Relaxed crystal structures

BN2S2OF7 (P21/m), relaxed in r2SCAN+rVV10:
{"group": "P2_1/m", "cell": {"a": 5.768, "b": 7.643, "c": 8.005, "beta": 109.66}, "sites": [["B", "2e", 0.1481, 0.25, 0.1735], ["N", "2e", 0.6415, 0.25, 0.6539], ["N", "2e", 0.9579, 0.25, 0.978], ["S", "2e", 0.711, 0.25, 0.8625], ["S", "2e", 0.8306, 0.25, 0.5602], ["O", "2e", 0.0863, 0.25, 0.6438], ["F", "2e", 0.3797, 0.25, 0.1603], ["F", "4f", 0.1083, 0.1003, 0.2593], ["F", "4f", 0.2498, 0.6015, 0.5729], ["F", "4f", 0.4598, 0.6019, 0.1192]]}

B2ONF (Cmcm), relaxed in r2SCAN+rVV10:
{"group": "Cmcm", "cell": {"a": 2.448, "b": 13.906, "c": 5.971}, "sites": [["B", "4c", 0, 0.1023, 0.25], ["B", "4c", 0, 0.7595, 0.25], ["O", "4c", 0, 0.5557, 0.25], ["N", "4c", 0, 0.2074, 0.25], ["F", "4c", 0, 0.8551, 0.25]]}

B2ONH (C2/m), relaxed in r2SCAN+rVV10:
{"group": "C2/m", "cell": {"a": 13.059, "b": 2.431, "c": 6.299, "beta": 99.79}, "sites": [["O", "4i", 0.3989, 0, 0.2178], ["B", "4i", 0.9511, 0, 0.234], ["N", "4i", 0.0635, 0, 0.2684], ["B", "4i", 0.6215, 0, 0.2845], ["H", "4i", 0.7135, 0, 0.309]]}

B2ONH (Pnma), relaxed in r2SCAN+rVV10:
{"group": "Pnma", "cell": {"a": 17.594, "b": 2.432, "c": 4.418}, "sites": [["H", "4c", 0.0472, 0.25, 0.2061], ["B", "4c", 0.093, 0.25, 0.4057], ["N", "4c", 0.121, 0.75, 0.5285], ["B", "4c", 0.1771, 0.75, 0.7667], ["O", "4c", 0.2017, 0.25, 0.8849]]}

B3ON2F (Pnma), relaxed in r2SCAN+rVV10:
{"group": "Pnma", "cell": {"a": 24.266, "b": 2.466, "c": 4.409}, "sites": [["F", "4c", 0.0339, 0.25, 0.2675], ["B", "4c", 0.0708, 0.25, 0.4908], ["N", "4c", 0.0917, 0.75, 0.6062], ["B", "4c", 0.1336, 0.75, 0.8383], ["N", "4c", 0.1549, 0.25, 0.9548], ["B", "4c", 0.1982, 0.25, 0.1785], ["O", "4c", 0.2167, 0.75, 0.2904]]}

B3ON2F (Pnma), relaxed in r2SCAN+D4:
{"group": "Pnma", "cell": {"a": 24.417, "b": 2.465, "c": 4.461}, "sites": [["F", "4c", 0.0344, 0.25, 0.2703], ["B", "4c", 0.0713, 0.25, 0.4897], ["N", "4c", 0.0921, 0.75, 0.6033], ["B", "4c", 0.1338, 0.75, 0.8323], ["N", "4c", 0.155, 0.25, 0.9473], ["B", "4c", 0.1981, 0.25, 0.1678], ["O", "4c", 0.2166, 0.75, 0.2775]]}

B4ON3F (Pnma), relaxed in r2SCAN+rVV10:
{"group": "Pnma", "cell": {"a": 30.766, "b": 2.474, "c": 4.386}, "sites": [["F", "4c", 0.0268, 0.25, 0.2671], ["B", "4c", 0.0559, 0.25, 0.4915], ["N", "4c", 0.0723, 0.75, 0.607], ["B", "4c", 0.1058, 0.75, 0.8367], ["N", "4c", 0.1231, 0.25, 0.9508], ["B", "4c", 0.1578, 0.25, 0.1722], ["N", "4c", 0.1751, 0.75, 0.2851], ["B", "4c", 0.2092, 0.75, 0.5095], ["O", "4c", 0.2238, 0.25, 0.6221]]}

B3ON2F (P212121), relaxed in r2SCAN+rVV10:
{"group": "P2_12_12_1", "cell": {"a": 13.305, "b": 4.999, "c": 4.312}, "sites": [["B", "4a", 0.2799, 0.0976, 0.2942], ["N", "4a", 0.28, 0.0952, 0.6286], ["B", "4a", 0.3399, 0.2886, 0.7936], ["N", "4a", 0.3392, 0.2945, 0.1284], ["B", "4a", 0.3955, 0.4812, 0.313], ["O", "4a", 0.3946, 0.4734, 0.6286], ["F", "4a", 0.4461, 0.6831, 0.1842]]}

B3ON2F (P21), relaxed in r2SCAN+rVV10:
{"group": "P2_1", "cell": {"a": 4.314, "b": 13.354, "c": 4.988, "beta": 96.99}, "sites": [["B", "2a", 0.3206, 0.2799, 0.8497], ["B", "2a", 0.7937, 0.2197, 0.6541], ["N", "2a", 0.6552, 0.2792, 0.8492], ["N", "2a", 0.1281, 0.2198, 0.6563], ["B", "2a", 0.8475, 0.3394, 0.0434], ["B", "2a", 0.2658, 0.16, 0.4616], ["N", "2a", 0.1828, 0.3395, 0.0473], ["N", "2a", 0.5995, 0.161, 0.4549], ["B", "2a", 0.3942, 0.3948, 0.2374], ["B", "2a", 0.7575, 0.1048, 0.2665], ["O", "2a", 0.709, 0.393, 0.2317], ["O", "2a", 0.0745, 0.1045, 0.2772], ["F", "2a", 0.2933, 0.445, 0.4411], ["F", "2a", 0.6008, 0.0548, 0.0615]]}

B7O2N5F2 (P21), relaxed in r2SCAN+rVV10:
{"group": "P2_1", "cell": {"a": 4.317, "b": 15.006, "c": 4.985, "beta": 97.49}, "sites": [["B", "2a", 0.5574, 0.25, 0.7524], ["N", "2a", 0.8913, 0.2495, 0.7537], ["B", "2a", 0.0856, 0.3047, 0.944], ["N", "2a", 0.42, 0.3042, 0.9442], ["B", "2a", 0.0279, 0.1958, 0.5596], ["N", "2a", 0.3622, 0.1962, 0.5598], ["B", "2a", 0.6144, 0.3575, 0.1389], ["N", "2a", 0.9494, 0.358, 0.1412], ["B", "2a", 0.4983, 0.1426, 0.3658], ["N", "2a", 0.832, 0.1432, 0.3608], ["B", "2a", 0.1629, 0.4067, 0.3329], ["O", "2a", 0.4777, 0.4048, 0.3284], ["F", "2a", 0.0637, 0.451, 0.5373], ["B", "2a", 0.9879, 0.0937, 0.171], ["O", "2a", 0.3049, 0.0933, 0.1812], ["F", "2a", 0.8289, 0.0495, 0.965]]}

B7O2N5F2 (P21), relaxed in r2SCAN+rVV10:
{"group": "P2_1", "cell": {"a": 4.318, "b": 12.747, "c": 6.133, "beta": 103.45}, "sites": [["B", "2a", 0.4144, 0.25, 0.7612], ["N", "2a", 0.7475, 0.2498, 0.7613], ["B", "2a", 0.9725, 0.3024, 0.9377], ["N", "2a", 0.3066, 0.3024, 0.9379], ["B", "2a", 0.8546, 0.1977, 0.5841], ["N", "2a", 0.189, 0.1978, 0.5837], ["B", "2a", 0.5307, 0.353, 0.1173], ["N", "2a", 0.8666, 0.3531, 0.1199], ["B", "2a", 0.2953, 0.1459, 0.4058], ["N", "2a", 0.629, 0.146, 0.4032], ["B", "2a", 0.109, 0.3977, 0.2957], ["O", "2a", 0.4226, 0.3971, 0.2909], ["F", "2a", 0.0389, 0.4404, 0.4772], ["B", "2a", 0.7576, 0.0968, 0.2326], ["O", "2a", 0.0735, 0.1005, 0.2342], ["F", "2a", 0.5708, 0.0487, 0.0575]]}

B7O2N5F2 (P21/m), relaxed in r2SCAN+rVV10:
{"group": "P2_1/m", "cell": {"a": 4.32, "b": 6.169, "c": 11.957, "beta": 100.58}, "sites": [["B", "2e", 0.8904, 0.25, 0.1151], ["N", "2e", 0.2239, 0.25, 0.1147], ["B", "2e", 0.444, 0.25, 0.2222], ["N", "2e", 0.7785, 0.25, 0.2211], ["B", "2e", 0.3352, 0.25, 1.0083], ["N", "2e", 0.6697, 0.25, 1.0085], ["B", "2e", 0.9993, 0.25, 0.3286], ["N", "2e", 0.3337, 0.25, 0.3289], ["B", "2e", 0.7803, 0.25, 0.9019], ["N", "2e", 0.1146, 0.25, 0.9006], ["B", "2e", 0.5704, 0.25, 0.4314], ["O", "2e", 0.8837, 0.25, 0.4274], ["F", "2e", 0.4926, 0.25, 0.5336], ["B", "2e", 0.2459, 0.25, 0.7979], ["O", "2e", 0.5642, 0.25, 0.8022], ["F", "2e", 0.0656, 0.25, 0.6958]]}

B3ON2F (Pnnm), relaxed in r2SCAN+rVV10:
{"group": "Pnnm", "cell": {"a": 24.02, "b": 4.463, "c": 2.465}, "sites": [["F", "4g", 0.0344, 0.2566, 0], ["B", "4g", 0.0706, 0.4826, 0], ["N", "4g", 0.0911, 0.5992, 0.5], ["B", "4g", 0.1329, 0.8316, 0.5], ["N", "4g", 0.1543, 0.9478, 0], ["B", "4g", 0.1979, 0.1695, 0], ["O", "4g", 0.2166, 0.2801, 0.5]]}

B3ON2F (Pnma), relaxed in r2SCAN+rVV10:
{"group": "Pnma", "cell": {"a": 4.318, "b": 5.957, "c": 10.62}, "sites": [["B", "4c", 0.0742, 0.25, 0.191], ["N", "4c", 0.4077, 0.25, 0.1918], ["B", "4c", 0.572, 0.25, 0.0745], ["N", "4c", 0.9076, 0.25, 0.0716], ["B", "4c", 0.0915, 0.25, 0.9584], ["O", "4c", 0.4075, 0.25, 0.9633], ["F", "4c", 0.9638, 0.25, 0.8447]]}

B3ON2F (Cc), relaxed in r2SCAN+rVV10:
{"group": "Cc", "cell": {"a": 6.731, "b": 10.591, "c": 4.316, "beta": 116.4}, "sites": [["B", "4a", -0.0014, 0.0592, 0.0744], ["N", "4a", -0.0007, 0.0584, 0.4086], ["B", "4a", 0, 0.176, 0.574], ["N", "4a", -0.0029, 0.1788, 0.9072], ["B", "4a", 0.0018, 0.2924, 0.0937], ["O", "4a", 0.0033, 0.2874, 0.4112], ["F", "4a", 0.0001, 0.4062, 0.9649]]}

B3ON2F (P1), relaxed in r2SCAN+rVV10:
{"group": "P1", "cell": {"a": 4.315, "b": 10.708, "c": 4.985, "alpha": 37.4, "beta": 82.93, "gamma": 89.2}, "sites": [["B", "1a", 0.074, 0.059, 0], ["N", "1a", 0.4076, 0.0569, 0.0026], ["B", "1a", 0.5709, 0.1802, -0.0155], ["N", "1a", 0.9048, 0.1803, -0.0097], ["B", "1a", 0.0853, 0.2954, -0.018], ["O", "1a", 0.4031, 0.2942, -0.0264], ["F", "1a", 0.9544, 0.4063, -0.0119], ["B", "1a", 0.5746, 0.9337, 0.0207], ["N", "1a", 0.9099, 0.9368, 0.015], ["B", "1a", 0.0758, 0.811, 0.0398], ["N", "1a", 0.4113, 0.8106, 0.035], ["B", "1a", 0.598, 0.6949, 0.045], ["O", "1a", 0.9133, 0.6975, 0.0495], ["F", "1a", 0.4755, 0.587, 0.0315]]}

B3ON2F (P21/c), relaxed in r2SCAN+rVV10:
{"group": "P2_1/n", "cell": {"a": 10.697, "b": 4.318, "c": 6.537, "beta": 115.33}, "sites": [["B", "4e", 0.1926, 0.8142, 0.2556], ["N", "4e", 0.1925, 0.1484, 0.2516], ["B", "4e", 0.0792, 0.3138, 0.2642], ["N", "4e", 0.0764, 0.6483, 0.2619], ["B", "4e", 0.9655, 0.8313, 0.2665], ["O", "4e", 0.9711, 0.1479, 0.2713], ["F", "4e", 0.8506, 0.7044, 0.2599]]}
